Relaxed point defects in Cd5SeS4 (I-4m2)

Each is one defect in a periodic cell, named by the atoms that it adds and removes. Nearby atoms may have rearranged, and its site needn't be the most stable one. Unless it was free, the lattice is the bulk crystal's, which may come from another functional.

S in place of one Cd atom (Cd44S37Se9, charge +2), loosely relaxed in r2SCAN+rVV10:
90
Lattice="12.5245 0 0 0 12.5245 0 6.2622 6.2622 14.7292" pbc="T T T"
Cd 8.374 4.147 0.036
Cd 4.158 4.157 0.028
Cd 4.161 8.37 0.023
Cd 8.377 8.374 0.042
S 12.532 2.053 1.42
S 4.168 6.265 1.435
S 8.352 6.259 1.441
S 12.524 6.262 1.414
S 12.528 10.476 1.43
S 8.375 2.047 1.477
S 4.17 2.059 1.457
S 4.174 10.464 1.459
S 8.382 10.473 1.482
Cd 10.445 6.262 2.85
Cd 2.077 2.084 2.864
Cd 6.263 2.082 2.878
Cd 10.476 2.092 2.866
Cd 2.079 6.258 2.853
Cd 6.256 6.26 2.862
Cd 2.08 10.43 2.864
Cd 6.267 10.436 2.876
Cd 10.476 10.436 2.887
S 2.096 4.163 4.317
S 6.252 4.173 4.309
S 10.415 4.165 4.317
S 6.264 8.349 4.309
S 2.106 8.353 4.317
S 10.426 8.354 4.322
S 6.267 12.521 4.323
S 2.102 12.52 4.361
S 10.457 12.527 4.463
Cd 12.517 4.198 5.671
Cd 12.531 8.308 5.673
Cd 4.185 4.206 5.763
Cd 8.318 4.212 5.753
Cd 4.199 8.325 5.759
Cd 8.33 8.32 5.755
Cd 4.207 12.526 5.791
Cd 8.26 12.53 5.85
S 12.47 12.515 5.864
Se 12.494 10.655 7.246
Se 12.484 14.383 7.249
Se 12.527 6.254 7.323
Se 4.18 10.423 7.348
Se 4.176 14.627 7.349
Se 4.186 6.266 7.369
Se 8.342 6.264 7.368
Se 8.348 10.41 7.356
Se 8.346 14.648 7.363
Cd 10.434 6.26 8.926
Cd 14.618 6.254 8.928
Cd 6.264 6.256 8.974
Cd 6.26 10.428 8.971
Cd 10.329 10.482 9.024
Cd 14.716 10.485 9.006
Cd 6.256 14.612 8.975
Cd 10.326 14.56 9.033
Cd 14.702 14.551 8.998
S 14.568 8.363 10.342
S 14.571 16.673 10.344
S 6.267 8.348 10.4
S 10.487 8.358 10.351
S 6.264 12.52 10.401
S 6.266 16.694 10.403
S 10.483 16.688 10.354
S 10.471 12.519 10.468
S 14.583 12.519 10.454
Cd 8.381 8.358 11.807
Cd 16.677 8.354 11.803
Cd 8.379 16.698 11.812
Cd 16.677 16.689 11.808
Cd 12.529 8.356 11.868
Cd 8.325 12.529 11.891
Cd 16.723 12.526 11.886
Cd 12.531 16.69 11.867
Cd 12.535 12.524 11.979
S 8.378 6.267 13.238
S 16.68 6.261 13.232
S 12.533 6.26 13.279
S 8.36 10.418 13.281
S 12.531 10.406 13.34
S 16.691 10.416 13.279
S 8.357 14.634 13.285
S 12.536 14.641 13.342
S 16.693 14.629 13.285
Cd 6.266 6.261 14.639
Cd 10.438 6.261 14.71
Cd 14.625 6.256 14.709
Cd 6.264 10.421 14.708
Cd 6.262 14.636 14.72

Cd in place of one S atom (Cd46S35Se9, charge +4), relaxed in r2SCAN+rVV10:
90
Lattice="12.5245 0 0 0 12.5245 0 6.2622 6.2622 14.7292" pbc="T T T"
S 12.527 2.089 1.43
S 4.153 6.284 1.436
S 8.424 6.266 1.388
S 12.485 6.261 1.392
S 4.143 10.418 1.432
S 8.413 10.426 1.391
S 12.475 10.445 1.39
S 4.212 2.088 1.523
S 8.342 2.085 1.463
Cd 6.358 5.636 2.489
Cd 6.345 11.06 2.492
Cd 4.073 8.353 2.804
Cd 2.05 2.087 2.863
Cd 10.451 2.083 2.864
Cd 1.884 6.025 2.899
Cd 10.458 6.192 2.902
Cd 10.448 10.502 2.902
Cd 1.874 10.677 2.896
Cd 6.317 2.086 2.965
S 10.465 4.148 4.328
S 10.472 8.348 4.256
S 2.079 8.354 4.289
S 10.462 12.546 4.329
S 2.07 4.102 4.397
S 6.275 4.163 4.423
S 6.27 12.535 4.425
S 2.067 12.599 4.397
Cd 4.144 4.126 5.806
Cd 8.436 4.128 5.797
Cd 12.489 4.14 5.839
Cd 4.139 12.592 5.808
Cd 8.432 12.567 5.799
Cd 12.486 12.569 5.84
Cd 12.385 8.353 5.89
Cd 8.898 8.346 6.167
Cd 3.549 8.363 6.354
Se 4.22 6.181 7.419
Se 8.361 6.195 7.404
Se 12.573 6.255 7.38
Se 4.214 10.54 7.428
Se 8.362 10.499 7.403
Se 12.574 10.451 7.38
Se 4.188 14.622 7.41
Se 8.357 14.61 7.395
Se 12.524 14.616 7.426
Cd 10.481 6.235 9.003
Cd 14.632 6.215 9.031
Cd 6.303 6.28 9.036
Cd 6.304 10.414 9.031
Cd 10.482 10.452 9.004
Cd 14.626 10.485 9.04
Cd 6.279 14.609 8.974
Cd 10.434 14.607 8.989
Cd 14.62 14.613 8.979
S 6.293 8.348 10.434
S 10.475 8.345 10.412
S 14.634 8.349 10.385
S 6.269 12.525 10.395
S 10.455 12.526 10.428
S 14.634 12.552 10.437
S 6.268 16.694 10.395
S 10.453 16.687 10.429
S 14.633 16.675 10.433
Cd 8.385 8.347 11.839
Cd 12.572 8.347 11.839
Cd 16.708 8.348 11.828
Cd 8.348 12.506 11.801
Cd 12.545 12.491 11.822
Cd 16.729 12.534 11.842
Cd 8.345 16.713 11.802
Cd 12.545 16.732 11.821
Cd 16.725 16.688 11.84
S 16.736 6.263 13.246
S 16.742 10.433 13.245
S 8.286 14.609 13.237
S 12.604 14.612 13.23
S 8.348 6.248 13.287
S 12.569 6.258 13.319
S 8.352 10.447 13.287
S 12.574 10.437 13.317
S 16.72 14.612 13.273
Cd 10.45 14.61 14.367
Cd 10.44 6.47 14.577
Cd 10.445 10.229 14.576
Cd 6.253 6.299 14.7
Cd 14.705 6.309 14.685
Cd 6.259 10.408 14.702
Cd 14.711 10.383 14.683
Cd 14.65 14.61 14.667
Cd 18.768 14.616 14.708

Cd in place of one S atom (Cd46S35Se9, charge -2), loosely relaxed in r2SCAN+rVV10:
90
Lattice="12.5245 0 0 0 12.5245 0 6.2622 6.2622 14.7292" pbc="T T T"
Cd 4.308 0.058 0.044
Cd 4.093 4.082 0.049
Cd 8.509 0.093 0.103
Cd 8.367 4.108 0.066
Cd 0.666 12.556 0.254
Cd 11.852 2.328 0.918
S 12.492 6.313 1.318
S 4.161 6.251 1.404
S 8.317 6.276 1.424
S 4.179 10.419 1.432
S 12.55 10.377 1.45
S 4.007 2.054 1.543
S 8.353 10.445 1.452
S 8.479 2.119 1.615
Cd 1.414 1.584 2.689
Cd 6.222 2.094 2.777
Cd 2.031 6.094 2.783
Cd 10.448 6.245 2.806
Cd 6.237 6.262 2.872
Cd 2.101 10.262 2.911
Cd 6.258 10.434 2.893
Cd 10.456 10.45 2.876
Cd 10.822 2.102 3.379
S 1.965 3.944 4.108
S 6.187 4.171 4.302
S 2.101 8.156 4.313
S 6.263 8.343 4.343
S 10.441 8.332 4.303
S 6.218 12.537 4.316
S 2.085 12.302 4.415
S 10.303 4.35 4.473
S 10.353 12.385 4.507
Cd 3.994 4.118 5.586
Cd 12.536 4.242 5.665
Cd 12.528 8.296 5.74
Cd 8.188 4.242 5.843
Cd 4.168 8.286 5.792
Cd 8.375 8.347 5.769
Cd 12.523 12.384 5.832
Cd 4.168 12.493 5.806
Cd 8.224 12.489 5.847
Se 12.504 14.627 7.22
Se 4.16 6.153 7.316
Se 4.134 14.639 7.316
Se 12.554 6.236 7.377
Se 8.311 6.317 7.444
Se 12.549 10.313 7.426
Se 4.172 10.378 7.39
Se 8.305 10.396 7.432
Se 8.319 14.633 7.373
Cd 10.489 14.604 8.87
Cd 6.207 14.686 8.917
Cd 14.533 14.75 8.861
Cd 6.192 6.307 8.986
Cd 10.459 6.265 8.956
Cd 14.64 6.296 8.964
Cd 6.22 10.411 9.028
Cd 10.434 10.398 8.966
Cd 14.638 10.384 9.029
S 14.45 12.616 10.234
S 10.481 12.537 10.333
S 10.531 16.666 10.344
S 10.481 8.331 10.428
S 6.231 12.585 10.354
S 6.227 16.731 10.417
S 14.664 16.742 10.428
S 6.234 8.348 10.485
S 14.682 8.312 10.48
Cd 16.554 12.816 11.59
Cd 8.382 12.593 11.726
Cd 8.398 16.668 11.712
Cd 12.562 8.336 11.888
Cd 8.365 8.381 11.87
Cd 12.517 12.465 11.884
Cd 12.567 16.726 11.868
Cd 16.713 16.906 11.958
Cd 16.745 8.38 12.055
S 16.355 10.717 12.954
S 8.614 6.205 13.127
S 8.371 10.541 13.178
S 8.359 14.636 13.224
S 16.662 14.716 13.244
S 12.524 14.602 13.266
S 12.678 6.258 13.351
S 12.482 10.407 13.353
S 16.954 6.339 13.52
Cd 18.566 10.731 14.24
Cd 6.253 14.667 14.639
Cd 10.428 14.608 14.703
Cd 14.603 14.627 14.726

Cd in place of one Se atom (Cd46S36Se8, charge +4), relaxed in r2SCAN+rVV10:
90
Lattice="12.5245 0 0 0 12.5245 0 6.2622 6.2622 14.7292" pbc="T T T"
Cd 0.038 8.351 0.003
Cd 8.367 8.354 0.004
S 4.201 2.083 1.421
S 8.289 2.088 1.398
S 12.602 2.088 1.388
S 4.208 6.266 1.404
S 4.21 10.426 1.405
S 8.352 6.254 1.454
S 12.565 6.257 1.471
S 12.567 10.443 1.476
S 8.353 10.45 1.456
Cd 10.451 2.098 2.538
Cd 2.131 2.079 2.816
Cd 2.172 6.308 2.844
Cd 10.446 6.466 2.756
Cd 10.446 10.246 2.759
Cd 2.175 10.374 2.845
Cd 6.245 2.08 2.864
Cd 6.25 6.287 2.861
Cd 6.252 10.404 2.863
S 10.404 4.147 4.32
S 2.165 4.16 4.269
S 6.214 4.17 4.285
S 6.269 8.346 4.32
S 2.169 12.525 4.269
S 6.221 12.52 4.289
S 10.412 12.569 4.324
S 2.077 8.342 4.36
S 10.494 8.355 4.424
Cd 12.617 4.728 5.399
Cd 12.62 11.964 5.403
Cd 8.325 8.355 5.747
Cd 10.352 14.623 5.74
Cd 4.187 4.24 5.798
Cd 8.13 4.406 5.805
Cd 4.192 8.348 5.753
Cd 8.145 12.306 5.805
Cd 4.191 12.451 5.799
Cd 12.591 8.342 5.892
Se 4.161 14.608 7.313
Se 4.205 6.287 7.368
Se 8.345 6.342 7.432
Se 4.208 10.406 7.371
Se 8.348 10.368 7.432
Se 8.347 14.618 7.363
Se 12.537 6.208 7.453
Se 12.543 10.479 7.452
Cd 6.235 6.302 9.012
Cd 10.412 6.306 9.001
Cd 14.699 6.286 8.983
Cd 6.24 10.409 9.013
Cd 10.416 10.403 8.999
Cd 14.704 10.401 8.987
Cd 6.078 14.616 9.099
Cd 15.034 14.605 9.296
Cd 9.98 14.62 9.443
S 14.624 8.343 10.421
S 10.46 8.354 10.436
S 6.294 12.518 10.419
S 14.629 12.476 10.441
S 6.291 16.715 10.417
S 14.628 16.736 10.437
S 6.268 8.354 10.454
S 10.463 12.467 10.459
S 10.461 16.769 10.463
Cd 12.55 8.348 11.866
Cd 16.702 8.347 11.874
Cd 8.364 8.351 11.863
Cd 8.347 12.483 11.928
Cd 12.56 12.529 11.917
Cd 16.741 12.497 11.914
Cd 8.342 16.749 11.928
Cd 12.561 16.695 11.917
Cd 16.737 16.724 11.911
S 8.373 6.291 13.318
S 12.535 6.267 13.287
S 16.714 6.274 13.319
S 8.374 10.414 13.315
S 12.532 10.431 13.286
S 16.712 10.422 13.319
S 8.365 14.616 13.274
S 12.554 14.612 13.304
S 16.725 14.611 13.306
Cd 10.465 6.261 14.726
Cd 10.464 10.428 14.727
Cd 6.285 10.465 14.705
Cd 14.606 10.457 14.699
Cd 10.45 14.609 14.705
Cd 6.285 18.757 14.71
Cd 14.61 18.77 14.7

One interstitial Cd atom (Cd91S72Se18, charge +2), relaxed in r2SCAN+rVV10:
181
Lattice="-12.5245 -12.5245 0 -2.0874 -10.4371 14.7292 -16.6993 8.3497 0" pbc="T T T"
Cd -12.534 -8.356 0.015
Cd -20.881 -8.337 0.003
Cd -16.704 -8.349 0.019
Cd -20.874 -4.169 0.013
Cd -16.713 -4.174 0.022
Cd -12.536 -4.181 0.02
Cd -8.36 -4.182 0
Cd -20.874 0 0.018
Cd -16.709 0.001 0.017
Cd -12.528 -0.005 0.004
Cd -8.366 0.011 -0.001
S -25.026 -6.263 1.428
S -20.866 -6.258 1.446
S -8.371 -6.268 1.433
S -25.034 -2.088 1.436
S -12.541 -2.089 1.442
S -8.382 -2.086 1.423
S -4.23 -2.088 1.401
S -12.516 2.087 1.432
S -8.366 2.094 1.435
S -16.66 6.262 1.402
S -16.706 -10.456 1.46
S -12.527 -10.46 1.459
S -16.701 -6.266 1.454
S -12.535 -6.274 1.451
S -20.871 -2.08 1.455
S -16.708 -2.08 1.454
S -20.883 2.108 1.459
S -16.702 2.109 1.458
Cd -2.094 -2.087 2.661
Cd -14.617 -10.369 2.849
Cd -27.103 -6.264 2.846
Cd -6.308 -2.085 2.849
Cd -18.791 2.018 2.848
Cd -18.817 -10.398 2.864
Cd -10.414 -10.401 2.86
Cd -22.948 -6.262 2.882
Cd -18.788 -6.252 2.891
Cd -14.618 -6.266 2.892
Cd -10.449 -6.261 2.886
Cd -6.295 -6.298 2.863
Cd -22.958 -2.092 2.89
Cd -18.789 -2.086 2.895
Cd -14.62 -2.099 2.89
Cd -10.46 -2.089 2.88
Cd -14.59 2.048 2.861
Cd -10.442 2.088 2.887
S -18.856 -12.52 4.285
S -10.381 -12.522 4.283
S -27.079 -8.355 4.283
S -6.267 -8.351 4.335
S -22.947 -8.349 4.325
S -18.786 -8.345 4.334
S -10.439 -8.348 4.333
S -22.946 -4.179 4.327
S -18.785 -4.168 4.334
S -14.62 -4.183 4.332
S -10.463 -4.172 4.323
S -6.334 -4.176 4.284
S -14.618 -0.005 4.331
S -10.461 -0.003 4.321
S -14.621 -12.556 4.361
S -14.613 -8.359 4.353
S -2.096 -4.143 4.36
S -18.79 0.011 4.354
Cd -20.927 -12.508 5.777
Cd -16.899 -12.372 5.796
Cd -12.344 -12.372 5.786
Cd -29.043 -8.505 5.786
Cd -25.01 -8.367 5.774
Cd -20.872 -8.344 5.778
Cd -16.713 -8.308 5.777
Cd -12.515 -8.309 5.779
Cd -8.354 -8.349 5.778
Cd -4.377 -4.323 5.794
Cd -25.011 -4.16 5.774
Cd -20.866 -4.18 5.777
Cd -16.702 -4.175 5.776
Cd -12.542 -4.169 5.778
Cd -8.404 -4.19 5.777
Cd -20.888 -0.039 5.778
Cd -16.69 -0.042 5.777
Cd -12.534 -0.007 5.779
Cd -14.62 -14.613 5.892
Se -25.049 -6.264 7.347
Se -8.36 -2.087 7.349
Se -16.775 -14.611 7.397
Se -12.459 -14.613 7.389
Se -25.046 -10.441 7.366
Se -20.881 -10.434 7.367
Se -16.703 -10.382 7.408
Se -12.528 -10.385 7.406
Se -8.35 -10.436 7.368
Se -20.875 -6.264 7.367
Se -8.357 -6.264 7.368
Se -4.176 -6.314 7.408
Se -16.701 -6.249 7.379
Se -12.526 -6.245 7.377
Se -20.879 -2.103 7.378
Se -16.701 -2.101 7.38
Se -12.53 -2.086 7.368
Se -16.7 2.033 7.407
Cd -27.105 -10.466 8.976
Cd -22.964 -10.438 8.964
Cd -18.822 -10.41 8.978
Cd -14.615 -10.415 8.998
Cd -10.41 -10.411 8.977
Cd -6.265 -10.444 8.965
Cd -22.949 -6.264 8.957
Cd -18.791 -6.257 8.961
Cd -14.614 -6.25 8.964
Cd -10.443 -6.25 8.966
Cd -6.295 -6.285 8.977
Cd -2.086 -6.285 8.998
Cd -18.79 -2.097 8.963
Cd -14.612 -2.09 8.965
Cd -10.459 -2.085 8.964
Cd -18.976 -14.61 9.11
Cd -14.611 -14.612 9.124
Cd -10.264 -14.616 9.104
S -18.785 -16.726 10.429
S -14.618 -16.729 10.44
S -27.129 -12.533 10.419
S -22.958 -12.523 10.403
S -18.788 -12.495 10.43
S -14.621 -12.496 10.439
S -10.449 -12.5 10.422
S -27.15 -8.381 10.426
S -6.27 -8.362 10.414
S -22.968 -8.348 10.399
S -18.792 -8.337 10.416
S -14.612 -8.334 10.415
S -10.438 -8.335 10.41
S -22.971 -4.182 10.403
S -18.789 -4.177 10.409
S -14.609 -4.17 10.407
S -10.43 -4.167 10.406
S -18.79 -0.015 10.418
Cd -20.882 -8.35 11.847
Cd -20.876 -4.177 11.838
Cd -16.697 -4.175 11.841
Cd -12.524 -4.168 11.847
Cd -20.895 -16.708 11.879
Cd -16.713 -16.708 11.897
Cd -12.522 -16.715 11.895
Cd -29.219 -12.531 11.85
Cd -25.04 -12.528 11.858
Cd -20.899 -12.513 11.878
Cd -16.716 -12.517 11.899
Cd -12.522 -12.521 11.89
Cd -8.337 -12.516 11.863
Cd -25.034 -8.368 11.861
Cd -4.184 -8.355 11.85
Cd -16.701 -8.347 11.851
Cd -12.522 -8.337 11.853
Cd -8.357 -8.339 11.852
S -16.706 -18.805 13.306
S -12.535 -18.807 13.304
S -25.036 -14.612 13.291
S -20.874 -14.609 13.295
S -16.71 -14.614 13.307
S -12.541 -14.617 13.298
S -8.37 -14.617 13.277
S -25.042 -10.441 13.3
S -20.879 -10.422 13.304
S -16.711 -10.422 13.305
S -12.535 -10.425 13.287
S -8.37 -10.429 13.286
S -4.18 -10.444 13.288
S -20.88 -6.26 13.287
S -16.686 -6.26 13.284
S -12.518 -6.253 13.283
S -8.346 -6.269 13.307
S -16.685 -2.091 13.285
Cd -27.122 -14.609 14.723
Cd -27.135 -10.443 14.725
Cd -6.278 -10.415 14.694
Cd -22.977 -6.283 14.693
Cd -18.777 -6.282 14.689
Cd -14.599 -6.266 14.72
Cd -18.776 -2.069 14.69

One Cd vacancy (Cd89S72Se18, charge -2), relaxed in r2SCAN+rVV10:
179
Lattice="-12.5245 -12.5245 0 -2.0874 -10.4371 14.7292 -16.6993 8.3497 0" pbc="T T T"
Cd -16.687 -8.365 0.005
Cd -12.522 -8.367 0.02
Cd -8.362 -8.356 0.012
Cd -25.063 -4.174 0.025
Cd -20.882 -4.177 0.003
Cd -4.172 -4.156 0.01
Cd -20.882 0.009 -0.001
Cd -4.17 -0.001 0.018
Cd -16.694 4.196 0.022
Cd -12.534 4.185 0.012
Cd -12.525 -12.523 0.05
S -20.879 -6.266 1.444
S -16.693 -6.263 1.439
S -12.523 -6.252 1.436
S -8.353 -6.255 1.443
S -20.882 -2.084 1.44
S -16.697 -2.09 1.437
S -12.52 -2.085 1.44
S -8.34 -2.086 1.446
S -20.871 2.091 1.443
S -16.696 2.081 1.436
S -12.528 2.084 1.443
S -8.344 2.083 1.446
S -16.673 -10.436 1.455
S -12.523 -10.428 1.459
S -25.074 -6.264 1.455
S -25.073 -2.084 1.454
S -4.147 -2.085 1.46
S -16.697 6.257 1.461
Cd -18.763 -10.449 2.886
Cd -22.983 -6.253 2.886
Cd -18.783 -6.27 2.883
Cd -14.602 -6.296 2.9
Cd -10.444 -6.292 2.901
Cd -6.262 -6.259 2.889
Cd -22.984 -2.096 2.886
Cd -18.789 -2.084 2.88
Cd -14.608 -2.087 2.886
Cd -10.43 -2.09 2.886
Cd -6.238 -2.075 2.889
Cd -18.778 2.122 2.898
Cd -14.619 2.122 2.902
Cd -10.437 2.092 2.886
Cd -14.593 -10.548 2.976
Cd -10.455 -10.545 2.978
Cd -27.155 -6.148 2.979
Cd -2.067 -1.976 2.981
S -18.764 -12.523 4.344
S -18.777 -8.352 4.33
S -14.589 -8.364 4.33
S -10.456 -8.362 4.331
S -6.268 -8.351 4.329
S -27.157 -8.334 4.33
S -22.966 -8.348 4.331
S -22.976 -4.174 4.338
S -18.788 -4.174 4.325
S -14.611 -4.178 4.322
S -10.434 -4.178 4.326
S -6.252 -4.171 4.332
S -2.065 -4.161 4.33
S -18.786 0.005 4.32
S -14.61 0.004 4.323
S -10.43 0 4.333
S -14.448 -12.522 4.454
S -10.593 -12.521 4.452
Cd -16.574 -12.523 5.71
Cd -25.164 -4.172 5.706
Cd -20.851 -12.524 5.774
Cd -16.665 -8.39 5.773
Cd -8.378 -8.389 5.774
Cd -25.081 -8.308 5.773
Cd -20.871 -8.35 5.77
Cd -20.89 -4.175 5.771
Cd -16.697 -4.177 5.776
Cd -12.522 -4.218 5.778
Cd -8.341 -4.182 5.775
Cd -4.142 -4.134 5.775
Cd -20.878 0.008 5.772
Cd -16.7 0.042 5.776
Cd -12.524 0.003 5.778
Cd -12.521 -8.549 5.863
Cd -29.224 -8.155 5.865
Se -12.524 -14.286 7.168
Se -12.524 -10.764 7.17
Se -12.524 -6.325 7.337
Se -16.698 2.148 7.337
Se -16.677 -14.589 7.374
Se -16.676 -10.457 7.374
Se -8.369 -10.458 7.373
Se -25.052 -10.427 7.357
Se -20.871 -10.436 7.372
Se -20.877 -6.263 7.369
Se -16.695 -6.27 7.357
Se -8.352 -6.274 7.36
Se -4.172 -6.25 7.358
Se -25.07 -6.239 7.371
Se -20.877 -2.085 7.366
Se -16.699 -2.071 7.354
Se -12.525 -2.104 7.356
Se -8.346 -2.09 7.371
Cd -14.453 -14.604 8.836
Cd -10.593 -14.601 8.836
Cd -14.452 -10.444 8.839
Cd -10.593 -10.447 8.838
Cd -18.754 -14.609 8.944
Cd -27.152 -10.418 8.946
Cd -18.753 -10.44 8.943
Cd -6.293 -10.439 8.945
Cd -22.994 -6.258 8.943
Cd -14.595 -6.28 8.945
Cd -10.452 -6.283 8.946
Cd -6.262 -6.263 8.949
Cd -2.072 -6.243 8.945
Cd -22.969 -10.433 8.951
Cd -18.781 -6.265 8.951
Cd -18.788 -2.082 8.954
Cd -14.613 -2.086 8.953
Cd -10.437 -2.094 8.955
S -18.788 -16.698 10.403
S -14.601 -16.667 10.368
S -27.139 -12.517 10.396
S -22.967 -12.527 10.403
S -18.79 -12.524 10.406
S -14.602 -12.524 10.358
S -10.439 -12.524 10.36
S -18.786 -8.352 10.403
S -14.601 -8.378 10.371
S -10.444 -8.38 10.373
S -27.144 -8.318 10.369
S -22.962 -8.349 10.405
S -6.259 -8.349 10.404
S -22.954 -4.175 10.406
S -18.784 -4.173 10.4
S -14.613 -4.18 10.395
S -10.442 -4.186 10.401
S -18.784 0.01 10.397
Cd -20.874 -16.711 11.845
Cd -16.675 -16.687 11.822
Cd -12.523 -16.689 11.822
Cd -20.872 -12.528 11.844
Cd -16.66 -12.524 11.801
Cd -12.521 -12.522 11.79
Cd -8.382 -12.523 11.809
Cd -16.677 -8.361 11.823
Cd -12.524 -8.358 11.824
Cd -8.368 -8.368 11.825
Cd -25.072 -8.333 11.825
Cd -20.873 -8.346 11.846
Cd -12.53 -4.181 11.849
Cd -29.226 -12.522 11.854
Cd -25.056 -12.521 11.85
Cd -4.172 -8.348 11.853
Cd -20.875 -4.169 11.854
Cd -16.699 -4.175 11.854
S -16.69 -18.771 13.278
S -12.528 -18.773 13.28
S -25.06 -14.613 13.291
S -20.878 -14.619 13.29
S -16.696 -14.602 13.276
S -12.519 -14.599 13.274
S -8.343 -14.604 13.284
S -25.059 -10.424 13.282
S -20.876 -10.44 13.288
S -16.694 -10.446 13.276
S -12.519 -10.444 13.278
S -8.34 -10.446 13.285
S -4.165 -10.433 13.295
S -20.868 -6.263 13.29
S -16.7 -6.276 13.278
S -12.53 -6.273 13.287
S -8.347 -6.277 13.284
S -16.707 -2.087 13.291
Cd -18.776 -14.617 14.722
Cd -14.603 -14.61 14.717
Cd -10.436 -14.609 14.722
Cd -18.776 -10.436 14.722
Cd -14.604 -10.434 14.72
Cd -10.433 -10.441 14.721
Cd -10.437 -6.269 14.728
